Relaxed surfaces of Ba3SrNb2O9 (P63/m)

Miller indices refer to the conventional cell with roughly a = 6.1 Å, c = 15.4 Å. A slab's termination, or an adsorbate's site, needn't be the most stable one. Unless it was free, the lattice is the bulk crystal's, which may come from another functional.

A (0001) slab (24 Ba, 16 Nb, 72 O and 8 Sr atoms), relaxed in r2SCAN with the first 62 atoms held:
120
Lattice="6.0617 0 0 0 10.4991 0 0 0 46.8612" pbc="T T F"
Sr 0 0 15.665
Sr 3.031 5.25 15.665
O 4.251 0.6 17.216
O 1.425 1.268 17.216
O 3.417 3.382 17.216
O 1.22 5.849 17.216
O 4.456 6.517 17.216
O 0.386 8.631 17.216
Ba 0 3.5 17.588
Ba 3.031 8.749 17.588
Nb 3.031 1.75 18.062
Nb 0 6.999 18.062
Ba 0 0 19.548
O 2.736 0.233 19.548
O 4.492 2.253 19.548
O 1.865 2.763 19.548
Ba 3.031 5.25 19.548
O 5.767 5.483 19.548
O 1.461 7.503 19.548
O 4.895 8.013 19.548
Nb 3.031 1.75 21.034
Nb 0 6.999 21.034
Ba 0 3.5 21.508
Ba 3.031 8.749 21.508
O 4.251 0.6 21.88
O 1.425 1.268 21.88
O 3.417 3.382 21.88
O 1.22 5.849 21.88
O 4.456 6.517 21.88
O 0.386 8.631 21.88
Sr 0 0 23.431
Sr 3.031 5.25 23.431
O 5.676 1.868 24.981
O 1.606 3.982 24.981
O 4.841 4.65 24.981
O 2.645 7.117 24.981
O 4.637 9.231 24.981
O 1.81 9.899 24.981
Ba 3.031 1.75 25.353
Ba 0 6.999 25.353
Nb 0 3.5 25.827
Nb 3.031 8.749 25.827
Ba 0 0 27.313
O 1.166 2.486 27.313
O 4.601 2.996 27.313
O 0.295 5.016 27.313
Ba 3.031 5.25 27.313
O 4.197 7.736 27.313
O 1.57 8.246 27.313
O 3.325 10.266 27.313
Nb 0 3.5 28.799
Nb 3.031 8.749 28.799
Ba 3.031 1.75 29.273
Ba 0 6.999 29.273
O 5.676 1.868 29.645
O 1.606 3.982 29.645
O 4.841 4.65 29.645
O 2.645 7.117 29.645
O 4.637 9.231 29.645
O 1.81 9.899 29.645
Sr 0 0 31.196
Sr 3.031 5.25 31.196
Sr 0.085 0.001 8.142
O 2.081 10.076 9.157
O 2.623 7.21 9.352
O 4.842 9.117 9.358
O 5.714 1.751 9.515
O 1.508 4.088 9.579
O 4.709 4.506 9.647
Ba 0.052 6.795 9.836
Ba 3.03 1.938 10.018
Nb 3.106 8.764 10.16
Nb 6.041 3.465 10.388
O 1.6 8.295 11.621
Ba 3.029 5.271 11.682
O 4.238 7.772 11.696
O 3.33 10.299 11.71
Ba 6.046 0.008 11.879
O 1.18 2.459 11.868
O 0.249 5.027 11.892
O 4.603 2.941 11.967
Nb 3.015 8.752 13.159
Nb 0.032 3.516 13.38
Ba 6.046 7.032 13.77
Ba 3.056 1.714 13.877
O 2.677 7.08 13.984
O 1.718 9.829 14.03
O 1.712 3.942 14.135
O 4.585 9.309 14.071
O 5.715 1.884 14.255
O 4.977 4.694 14.328
O 4.115 0.556 32.533
O 3.378 3.365 32.606
O 1.319 1.308 32.727
O 1.313 5.92 32.831
O 4.507 6.44 32.79
O 0.354 8.669 32.878
Ba 6.037 3.536 32.984
Ba 3.046 8.717 33.091
Nb 2.998 1.733 33.481
Nb 0.016 6.996 33.702
O 4.49 2.309 34.894
O 2.782 0.223 34.969
O 1.851 2.79 34.993
Ba 3.046 5.241 34.982
O 5.763 5.45 35.151
O 1.431 7.453 35.24
O 4.855 7.977 35.166
Ba 0.001 10.478 35.179
Nb 3.051 1.784 36.473
Nb 5.986 6.984 36.701
Ba 0.001 3.311 36.844
Ba 2.979 8.954 37.025
O 4.383 0.744 37.214
O 1.523 1.162 37.282
O 3.379 3.499 37.347
O 4.251 6.632 37.503
O 0.407 8.538 37.51
O 0.95 5.673 37.704
Sr 2.945 5.248 38.719
